Relaxed surfaces of Ba5Hf2Sc2O11F2 (I4/mmm)

Miller indices refer to the conventional cell with roughly a = 4.2 Å, c = 38.8 Å. A slab's termination, or an adsorbate's site, needn't be the most stable one. Unless it was free, the lattice is the bulk crystal's, which may come from another functional.

A (001) slab (5 Ba, 2 F, 2 Hf, 11 O and 2 Sc atoms), relaxed in r2SCAN:
22
Lattice="4.1664 0 0 0 4.1664 0 0 0 33.0158" pbc="T T F"
F 0 0 7.98
Ba 2.083 2.083 8.461
O 2.083 0 10.081
O 0 2.083 10.081
Sc 0 0 10.315
O 0 0 12.332
Ba 2.083 2.083 12.315
Hf 0 0 14.414
O 2.083 0 14.411
O 0 2.083 14.411
O 0 0 16.508
Ba 2.083 2.083 16.508
Hf 0 0 18.602
O 2.083 0 18.604
O 0 2.083 18.604
O 0 0 20.683
Ba 2.083 2.083 20.7
Sc 0 0 22.701
O 2.083 0 22.935
O 0 2.083 22.935
Ba 2.083 2.083 24.555
F 0 0 25.036

A (103) slab (30 Ba, 12 F, 12 Hf, 66 O and 12 Sc atoms), relaxed in r2SCAN:
132
Lattice="8.3328 0 0 -2.0832 20.4009 0 0 0 27.6983" pbc="T T F"
O -0.002 11.642 7.775
O 4.164 11.668 7.783
Sc 2.076 12.092 8.063
Sc 6.258 12.093 8.062
Ba 0 18.787 8.118
O 0.274 0.259 8.661
O 3.893 0.259 8.661
O 2.056 13.895 8.749
O 6.277 13.897 8.747
O 0 16.074 8.931
F 0.014 6.996 9.164
F 4.152 7.001 9.172
Ba 6.25 2.018 9.319
O 4.166 15.884 9.305
Ba 2.084 2.077 9.372
Ba -0.001 9.519 9.413
Ba 4.167 9.526 9.403
Hf 2.081 15.858 9.358
Hf 6.252 15.858 9.358
O -0.052 3.957 9.839
O 4.219 3.958 9.84
O 2.082 11.1 9.773
O 6.25 11.104 9.773
O 2.003 17.873 9.795
O 6.33 17.874 9.795
Ba 2.083 5.699 10.196
Ba 6.25 5.693 10.201
Hf 2.108 19.872 10.454
Hf 6.225 19.872 10.454
Ba -0.001 13.201 10.615
Ba 4.167 13.227 10.585
O 4.167 19.951 10.594
O 0 19.795 10.682
F 2.072 8.439 11.185
F 6.261 8.455 11.181
O 1.965 15.321 11.206
O 6.368 15.32 11.206
O 0.008 1.385 11.308
O 4.159 1.386 11.307
Sc -0.008 3.352 11.769
Sc 4.175 3.353 11.77
O 0 10.53 11.814
O 4.166 10.5 11.803
Ba 4.167 17.292 11.84
O 6.25 3.545 11.907
O 2.083 3.579 11.87
Ba 0 17.299 11.899
Sc 2.09 10.69 11.954
Sc 6.242 10.689 11.953
F -0.005 5.612 12.526
F 4.172 5.611 12.529
O 2.1 12.638 12.48
O 6.233 12.638 12.48
O 2.1 19.148 12.534
O 6.233 19.148 12.534
Ba 2.083 0.824 13.121
Ba 6.25 0.839 13.138
O 4.166 14.628 13.09
O 0 14.57 13.167
Hf 2.073 14.581 13.245
Hf 6.259 14.58 13.245
Ba -0.001 8.248 13.326
Ba 4.167 8.245 13.336
O 2.09 9.832 13.79
O 6.242 9.832 13.79
O 2.083 16.572 13.849
O 6.25 16.572 13.849
O 0.007 2.91 13.908
O 4.16 2.911 13.908
Ba 2.083 4.498 14.362
Ba 6.251 4.495 14.373
Hf 2.093 18.563 14.454
O 4.166 18.574 14.531
Hf 6.24 18.563 14.453
Ba 0 11.904 14.56
Ba 4.166 11.919 14.578
O 0 18.515 14.608
O 0.017 0.105 15.218
O 4.15 0.105 15.218
F 2.078 7.132 15.17
F 6.255 7.131 15.172
O 2.066 13.996 15.164
O 6.266 13.996 15.164
Sc 0.007 2.054 15.745
Sc 4.16 2.053 15.744
O 0 9.198 15.791
O 4.166 9.164 15.828
Ba 4.166 15.845 15.799
O 2.084 2.243 15.895
O 6.249 2.213 15.884
Sc 2.075 9.39 15.929
Sc 6.258 9.39 15.929
Ba 0 15.852 15.858
O 2.091 11.357 16.391
O 6.241 11.358 16.391
F -0.011 4.288 16.517
F 4.178 4.304 16.513
O 2.201 17.823 16.492
O 6.132 17.823 16.492
O 4.166 13.349 17.016
O 0 13.193 17.104
Ba 0 19.916 17.114
Ba 4.167 19.943 17.083
Hf 2.058 13.272 17.244
Hf 6.274 13.272 17.244
Ba -0.001 7.05 17.497
Ba 4.167 7.044 17.502
O 0 1.638 17.925
O 4.168 1.643 17.925
O 2.03 8.784 17.858
O 6.302 8.786 17.859
O 2.163 15.27 17.903
O 6.169 15.27 17.903
Ba 2.083 3.216 18.296
Ba 6.251 3.224 18.285
Ba 4.166 10.666 18.326
Hf 2.085 17.286 18.34
Hf 6.248 17.285 18.341
Ba 0 10.725 18.38
O 0 17.26 18.393
F 2.097 5.742 18.527
F 6.236 5.747 18.534
O 4.166 17.07 18.767
O 2.11 19.249 18.949
O 2.357 12.484 19.037
O 5.976 12.484 19.037
O 6.222 19.247 18.951
Sc -0.008 0.65 19.637
Sc 4.173 0.651 19.636
Ba 4.166 14.356 19.58
O 2.086 1.074 19.916
O 6.252 1.101 19.924

A (101) slab (30 Ba, 12 F, 12 Hf, 66 O and 12 Sc atoms), relaxed in r2SCAN:
132
Lattice="8.3328 0 0 -2.0832 19.5314 0 0 0 28.228" pbc="T T F"
Ba 2.083 0.057 8.073
O 0.238 2.075 8.197
O 3.929 2.075 8.197
Ba 6.249 3.809 8.507
Ba 2.083 3.926 8.56
O -0.008 6.17 8.616
O 4.175 6.17 8.616
Ba 2.083 7.683 8.833
Ba 6.25 7.675 8.812
O 0 12.674 9.249
O 4.167 12.694 9.247
Sc 2.078 13.007 9.392
Sc 6.254 13.009 9.392
O 0 17.154 9.396
F 2.084 10.207 9.47
F 6.249 10.2 9.474
O 2.06 14.972 9.637
O 6.272 14.972 9.636
O 4.166 17.048 9.817
Hf 2.083 16.983 9.861
Hf 6.249 16.984 9.861
O -1.993 19.083 9.856
O 1.993 19.083 9.856
Hf -0.026 1.614 10.122
Hf 4.192 1.613 10.122
O 6.25 1.746 10.23
O 2.083 1.638 10.324
O -0.012 3.708 10.494
O 4.178 3.708 10.493
Sc -0.008 5.699 10.661
Sc 4.175 5.7 10.661
O 2.083 5.912 10.684
O 6.25 5.921 10.681
F 0.008 8.03 10.936
F 4.158 8.031 10.938
Ba -0.001 10.791 11.076
Ba 4.168 10.796 11.069
O 2.085 12.576 11.318
O 6.248 12.576 11.317
Ba 0 14.62 11.579
Ba 4.166 14.64 11.55
O 1.961 16.866 11.787
O 6.371 16.866 11.787
Ba 4.166 18.904 12.013
Ba 0 18.931 12.066
O -0.009 1.365 12.284
O 4.175 1.366 12.284
Ba 2.083 3.5 12.495
Ba 6.249 3.515 12.509
O -0.003 5.713 12.771
O 4.169 5.713 12.771
Ba 2.083 7.349 12.949
Ba 6.25 7.349 12.957
F 2.072 10.103 13.187
F 6.261 10.102 13.186
O 0 12.284 13.381
O 4.167 12.254 13.384
Sc 2.089 12.5 13.433
Sc 6.244 12.5 13.433
O 2.099 14.511 13.643
O 6.234 14.511 13.643
O 4.166 16.594 13.786
O 0 16.557 13.883
Hf 2.073 16.563 13.925
Hf 6.259 16.563 13.925
O 2.083 18.643 14.114
O 6.25 18.643 14.114
Hf -0.01 1.19 14.303
Hf 4.176 1.191 14.303
O 6.25 1.197 14.345
O 2.083 1.16 14.441
O 0.016 3.243 14.585
O 4.151 3.243 14.585
Sc 0.006 5.254 14.795
Sc 4.161 5.254 14.795
O 2.083 5.5 14.844
O 6.25 5.47 14.847
F -0.011 7.652 15.042
F 4.178 7.651 15.041
Ba 0 10.405 15.271
Ba 4.166 10.405 15.279
O 2.081 12.041 15.457
O 6.252 12.04 15.457
Ba 0 14.239 15.719
Ba 4.166 14.254 15.733
O 2.075 16.388 15.944
O 6.258 16.388 15.944
Ba 0 18.381 16.215
Ba 4.166 18.355 16.162
O 4.288 0.888 16.441
O 8.211 0.888 16.441
Ba 6.249 3.134 16.649
Ba 2.083 3.114 16.678
O 0.002 5.177 16.911
O 4.165 5.178 16.91
Ba 2.082 6.958 17.159
Ba 6.251 6.962 17.152
F 2.091 9.723 17.29
F 6.242 9.724 17.292
O 0 11.833 17.547
O 4.166 11.842 17.544
Sc 2.075 12.054 17.567
Sc 6.258 12.055 17.567
O 2.072 14.046 17.735
O 6.261 14.046 17.734
O 4.166 16.116 17.904
O 0 16.008 17.998
Hf 2.058 16.141 18.106
Hf 6.275 16.14 18.106
O 2.083 0.706 18.411
Hf 0 0.77 18.367
Hf 4.166 0.771 18.367
O 2.173 18.203 18.372
O 6.16 18.203 18.372
O -0.023 2.782 18.592
O 4.189 2.782 18.591
O 6.25 0.6 18.832
Sc -0.005 4.745 18.836
Sc 4.171 4.747 18.836
F 4.166 7.547 18.758
F 0 7.554 18.754
O 2.083 5.06 18.981
O 6.25 5.08 18.979
Ba 0 10.079 19.416
Ba 4.166 10.07 19.395
O 2.075 11.583 19.612
O 6.258 11.584 19.612
Ba 4.167 13.828 19.668
Ba 0 13.945 19.721
O 2.321 15.679 20.031
O 6.012 15.679 20.031
Ba 4.167 17.697 20.155

A (101) slab (15 Ba, 6 F, 6 Hf, 33 O and 6 Sc atoms), relaxed in r2SCAN with the first 25 atoms held:
66
Lattice="4.1664 0 0 -2.0832 19.5314 0 0 0 27.9954" pbc="T T F"
F 2.083 10.084 11.81
O 0 12.252 12.043
Sc 2.083 12.497 12.069
O 2.083 14.49 12.283
O 0 16.558 12.505
Hf 2.083 16.562 12.505
O 2.083 18.643 12.728
Hf 0 1.191 12.951
O 2.083 1.196 12.952
O 0 3.263 13.174
Sc 0 5.256 13.387
O 2.083 5.502 13.414
F 0 7.67 13.646
Ba 0 10.404 13.94
O 2.083 12.03 14.114
Ba 0 14.242 14.351
O 2.083 16.336 14.576
Ba 0 18.42 14.799
O 0 0.973 15.023
Ba 2.083 3.068 15.248
O 0 5.28 15.485
Ba 2.083 6.905 15.659
F 2.083 9.639 15.953
O 0 11.808 16.185
Sc 2.083 12.053 16.212
O 0 12.549 7.868
Sc 2.083 13.043 8.016
O 2.083 14.935 8.315
O 0 16.973 8.392
Hf 2.083 17.05 8.483
O 2.083 19.066 8.64
O 2.083 1.598 8.841
Hf 0 1.632 8.921
O 0 3.653 9.139
Sc 0 5.641 9.327
O 2.083 5.923 9.287
Ba 0 10.772 9.832
F 0 8.129 9.867
O 2.083 12.398 9.908
Ba 0 14.728 10.159
O 2.083 16.809 10.425
Ba 0 18.911 10.592
O 0 1.37 10.862
Ba 2.083 3.569 11.03
O 0 5.621 11.319
Ba 2.083 7.37 11.444
O 2.083 14.065 16.381
O 0 16.129 16.665
Hf 2.083 16.108 16.69
O 2.083 18.196 16.884
Hf 0 0.721 17.13
O 2.083 0.734 17.114
O 0 2.804 17.332
Sc 0 4.808 17.531
O 2.083 4.975 17.572
F 0 7.136 17.772
Ba 0 10.012 18.208
O 2.083 11.83 18.263
Ba 0 13.787 18.324
O 2.083 15.932 18.713
Ba 0 17.935 18.822
O 0 0.549 19.162
Ba 2.083 2.541 19.207
F 2.083 8.842 19.467
O 0 4.785 19.639
Ba 2.083 6.318 19.74

A (100) slab (25 Ba, 10 F, 10 Hf, 55 O and 10 Sc atoms), relaxed in r2SCAN:
110
Lattice="4.1664 0 0 0 38.84 0 0 0 24.1328" pbc="T T F"
O 0 0 7.948
O 2.083 6.478 7.881
Ba 0 11.505 7.918
O 2.083 13.074 7.874
O 2.083 17.346 7.902
O 2.083 21.494 7.902
O 2.083 25.767 7.874
Ba 0 27.335 7.918
O 2.083 32.362 7.881
Hf 0 2.06 8.025
O 2.083 2.081 7.956
O 0 4.126 8.023
Sc 0 6.07 7.992
Ba 0 19.42 8.006
Sc 0 32.77 7.992
O 0 34.714 8.023
Hf 0 36.78 8.025
O 2.083 36.759 7.956
Ba 0 15.295 8.069
Ba 0 23.545 8.069
F 0 9.065 8.488
F 0 29.775 8.488
Ba 2.083 0 9.928
Ba 2.083 4.21 9.936
Ba 2.083 8.11 9.928
O 2.083 15.271 9.949
Hf 2.083 17.344 9.949
Hf 2.083 21.496 9.949
O 2.083 23.569 9.949
Ba 2.083 30.73 9.928
Ba 2.083 34.63 9.936
O 0 2.047 9.985
O 0 6.342 9.959
F 2.083 10.993 10.026
O 0 13.094 9.958
Sc 2.083 13.251 9.973
O 0 17.346 9.963
O 2.083 19.42 9.972
O 0 21.494 9.963
Sc 2.083 25.59 9.973
O 0 25.746 9.958
F 2.083 27.847 10.026
O 0 32.498 9.959
O 0 36.793 9.985
O 0 0 12.066
Hf 0 2.082 12.066
O 2.083 2.093 12.066
O 0 4.154 12.066
Sc 0 6.16 12.066
O 2.083 6.437 12.066
F 0 8.659 12.066
Ba 0 11.349 12.066
O 2.083 13.083 12.066
Ba 0 15.222 12.066
O 2.083 17.334 12.066
Ba 0 19.42 12.066
O 2.083 21.506 12.066
Ba 0 23.618 12.066
O 2.083 25.757 12.066
Ba 0 27.491 12.066
F 0 30.181 12.066
O 2.083 32.403 12.066
Sc 0 32.68 12.066
O 0 34.686 12.066
O 2.083 36.747 12.066
Hf 0 36.758 12.066
O 0 2.047 14.148
F 2.083 10.993 14.107
F 2.083 27.847 14.107
O 0 36.793 14.148
Ba 2.083 0 14.205
Ba 2.083 4.21 14.197
O 0 6.342 14.173
Ba 2.083 8.11 14.205
O 0 13.094 14.175
Sc 2.083 13.251 14.16
O 2.083 15.271 14.184
O 0 17.346 14.17
Hf 2.083 17.344 14.184
O 2.083 19.42 14.161
O 0 21.494 14.17
Hf 2.083 21.496 14.184
O 2.083 23.569 14.184
Sc 2.083 25.59 14.16
O 0 25.746 14.175
Ba 2.083 30.73 14.205
O 0 32.498 14.173
Ba 2.083 34.63 14.197
F 0 9.065 15.645
F 0 29.775 15.645
Hf 0 2.06 16.108
O 0 4.126 16.11
Sc 0 6.07 16.141
Ba 0 15.295 16.064
Ba 0 19.42 16.127
Ba 0 23.545 16.064
Sc 0 32.77 16.141
O 0 34.714 16.11
Hf 0 36.78 16.108
O 0 0 16.185
O 2.083 2.081 16.177
Ba 0 11.505 16.215
O 2.083 17.346 16.23
O 2.083 21.494 16.23
Ba 0 27.335 16.215
O 2.083 36.759 16.177
O 2.083 6.478 16.252
O 2.083 13.074 16.259
O 2.083 25.767 16.259
O 2.083 32.362 16.252

A (102) slab (30 Ba, 12 F, 12 Hf, 66 O and 12 Sc atoms), relaxed in r2SCAN with the first 57 atoms held:
132
Lattice="4.1664 0 0 0 39.7239 0 0 0 29.8091" pbc="T T F"
F 0 6.668 12.182
O 2.083 17.677 12.413
Ba 2.083 37.539 12.413
F 0 28.686 12.645
Ba 0 9.357 12.759
O 0 19.727 12.853
Hf 2.083 19.723 12.852
O 0 39.589 12.853
O 2.083 10.956 13.102
O 2.083 30.818 13.102
Sc 0 31.059 13.154
Ba 2.083 1.924 13.295
O 2.083 21.76 13.289
Ba 0 13.131 13.569
O 0 33.019 13.574
Sc 2.083 23.72 13.71
O 0 4.099 13.762
O 0 23.961 13.762
O 2.083 15.19 14.011
Hf 0 35.056 14.011
O 2.083 35.052 14.011
Ba 2.083 5.698 14.105
F 2.083 26.093 14.219
Ba 0 17.24 14.45
O 0 37.102 14.45
F 2.083 8.387 14.682
Ba 2.083 28.782 14.796
O 2.083 19.29 14.89
Hf 0 39.147 14.889
O 2.083 39.152 14.89
O 0 10.519 15.139
O 0 30.381 15.139
Sc 2.083 10.76 15.191
O 0 1.461 15.326
Ba 0 21.349 15.332
O 2.083 12.72 15.611
Ba 2.083 32.556 15.606
Sc 0 3.421 15.747
O 2.083 3.662 15.799
O 2.083 23.524 15.799
O 0 14.753 16.047
Hf 2.083 14.757 16.048
O 0 34.615 16.047
Ba 0 25.123 16.142
F 0 5.794 16.256
O 2.083 16.803 16.487
Ba 2.083 36.665 16.487
F 0 27.812 16.718
Ba 0 8.483 16.833
Hf 2.083 18.849 16.926
O 0 18.853 16.927
O 0 38.715 16.927
O 2.083 10.082 17.176
O 2.083 29.944 17.176
Sc 0 30.185 17.228
Ba 2.083 1.05 17.369
O 2.083 20.886 17.363
O 0 36.819 8.028
Ba 2.083 38.324 8.334
F 0 7.878 8.739
O 0 0.826 8.818
Ba 0 10.37 8.755
O 2.083 11.929 9.029
O 2.083 31.57 8.973
Sc 0 32.054 9.192
Ba 2.083 2.66 9.355
O 0 4.791 9.633
Ba 0 14.044 9.675
O 0 33.886 9.687
Ba 2.083 6.473 9.834
Hf 0 35.997 9.774
O 2.083 16.057 9.941
O 2.083 36.025 10.06
Ba 0 18.146 10.499
O 0 37.973 10.523
F 2.083 9.409 10.624
F 2.083 27.086 10.717
Ba 2.083 29.649 10.745
Hf 0 0.28 10.751
O 2.083 0.347 10.847
O 2.083 20.097 10.845
O 0 31.197 11.019
O 0 11.501 11.07
Sc 2.083 11.639 11.108
O 0 2.326 11.334
Ba 0 22.186 11.414
O 2.083 13.616 11.537
Ba 2.083 33.651 11.453
Sc 0 4.31 11.604
O 2.083 4.568 11.722
O 2.083 24.128 11.702
Hf 2.083 15.657 11.928
Ba 0 25.914 11.858
O 0 15.657 11.968
O 0 35.48 12.071
Ba 0 12.172 17.697
Sc 2.083 22.832 17.751
O 0 32.193 17.773
O 0 3.268 17.934
O 0 23.068 17.864
Hf 0 34.298 17.961
Ba 2.083 4.938 18.117
O 2.083 14.353 18.112
F 2.083 25.211 18.282
O 2.083 34.036 18.273
F 2.083 7.53 18.432
O 0 36.221 18.465
Ba 0 16.281 18.572
Hf 0 38.313 18.826
Ba 2.083 27.825 18.941
O 2.083 38.238 18.922
O 2.083 18.381 18.971
O 0 9.655 19.177
Sc 2.083 9.898 19.157
O 0 0.575 19.271
O 0 29.8 19.252
Ba 2.083 31.462 19.408
O 2.083 11.88 19.537
Ba 0 20.382 19.452
Sc 0 2.472 19.733
O 2.083 2.92 19.945
Hf 2.083 13.855 20.002
O 2.083 22.66 19.957
O 0 13.888 20.103
F 0 26.806 20.124
Ba 0 24.207 20.184
O 2.083 15.923 20.506
Hf 2.083 17.9 20.87
O 0 17.98 20.968
O 2.083 19.984 21.291
Sc 2.083 21.823 21.78
O 0 22.308 22.001

A (211) slab (30 Ba, 12 F, 12 Hf, 66 O and 12 Sc atoms), relaxed in r2SCAN with the first 48 atoms held:
132
Lattice="9.3164 0 0 2.7949 19.4424 0 0 0 26.8602" pbc="T T F"
Ba 4.658 8.276 11.437
O 9.316 6.643 11.516
Ba 4.658 4.421 11.622
O 9.316 2.317 11.723
Ba 4.658 0.223 11.824
O 2.795 17.572 11.924
Ba 7.453 15.468 12.025
O 2.795 13.246 12.132
Ba 7.453 11.612 12.21
F 7.453 8.866 12.342
O 2.795 6.688 12.446
Sc 7.453 6.441 12.458
O 7.453 4.439 12.554
O 2.795 2.362 12.654
Hf 7.453 2.358 12.654
O 7.453 0.268 12.754
O 5.59 17.616 12.855
Hf 10.248 17.62 12.854
O 10.248 15.539 12.954
O 5.59 13.29 13.062
Sc 10.248 13.537 13.05
F 10.248 11.112 13.167
Ba 10.248 8.366 13.298
O 5.59 6.732 13.377
Ba 0.932 4.511 13.483
O 5.59 2.406 13.584
Ba 0.932 0.312 13.685
O 8.385 17.661 13.785
Ba 3.727 15.557 13.886
O 8.385 13.335 13.993
Ba 3.727 11.702 14.071
F 3.727 8.955 14.203
Sc 3.727 6.531 14.319
O 8.385 6.777 14.307
O 3.727 4.528 14.415
Hf 3.727 2.447 14.515
O 8.385 2.451 14.515
O 3.727 0.357 14.615
Hf 6.521 17.71 14.716
O 11.18 17.706 14.716
O 6.521 15.628 14.815
O 11.18 13.38 14.923
Sc 6.521 13.626 14.912
F 6.521 11.201 15.028
O 1.863 6.822 15.238
Ba 6.521 8.455 15.16
Ba 6.521 4.6 15.345
O 1.863 2.496 15.445
F 6.948 6.772 7.578
O 7.427 2.138 8.202
Ba 2.564 4.353 8.169
Ba 2.697 0.099 8.382
O 10.279 17.391 8.452
Ba 5.409 15.39 8.594
O 5.336 4.201 8.657
Ba 5.738 11.32 8.67
O 5.339 0.055 8.797
O 10.134 6.116 8.817
O 8.28 11.615 8.777
O 8.102 15.418 8.81
O 1.108 2.2 8.907
Sc 5.528 6.184 8.865
Hf 5.689 2.169 8.998
F 5.82 8.854 9.117
O 3.93 17.441 9.102
Hf 8.502 17.457 9.163
Ba 8.515 7.995 9.324
O 3.787 13.057 9.32
Sc 8.284 13.446 9.422
Ba 8.501 0.168 9.501
Ba 8.462 4.158 9.638
O 3.723 6.485 9.575
O 3.693 2.164 9.754
O 6.503 17.452 9.975
Ba 11.281 15.65 10.082
O 6.497 13.314 10.215
Ba 1.903 11.56 10.308
O 6.555 6.409 10.497
F 1.767 8.841 10.535
Sc 1.826 6.39 10.586
O 1.957 4.35 10.725
Hf 1.849 2.29 10.81
O 6.406 2.259 10.812
O 1.907 0.181 10.867
O 9.398 13.324 11.039
O 9.206 17.436 11.001
Hf 4.65 17.575 11.027
O 4.632 15.451 11.051
F 4.772 11.046 11.223
Sc 4.595 13.448 11.225
Ba 6.701 0.392 15.43
O 4.644 17.777 15.497
F 9.256 9.028 15.719
O 4.678 13.378 15.747
Ba 9.508 15.615 15.676
Ba 9.353 11.736 16.037
O 9.365 4.611 16.158
Sc 9.336 6.624 16.21
O 4.608 6.702 16.227
O 9.34 0.456 16.354
O 4.625 2.482 16.458
Hf 9.359 2.543 16.513
O 2.844 15.74 16.514
O 7.432 17.937 16.637
F 2.829 11.166 16.696
Hf 2.885 17.809 16.684
Sc 2.835 13.748 16.922
O 7.435 13.665 16.888
O 7.393 6.767 17.094
Ba 2.835 8.535 17.141
O 7.359 2.574 17.244
Ba 2.549 4.632 17.259
O 10.195 17.915 17.41
Ba 2.57 0.512 17.51
O 10.169 13.666 17.672
Ba 5.384 15.736 17.748
F 7.835 10.443 17.772
Sc 5.62 6.435 17.917
O 10.194 7.275 17.939
Ba 5.588 11.911 17.941
Hf 5.659 2.52 18.091
O 1.227 2.664 18.059
O 4.083 17.892 18.205
Hf 8.494 18.006 18.242
O 4.055 13.697 18.424
O 5.199 4.413 18.49
Sc 8.489 14.135 18.494
O 5.302 0.568 18.692
O 5.385 8.124 18.71
O 8.115 16.139 18.791
Ba 8.146 8.35 18.979
F 7.48 12.909 19.652
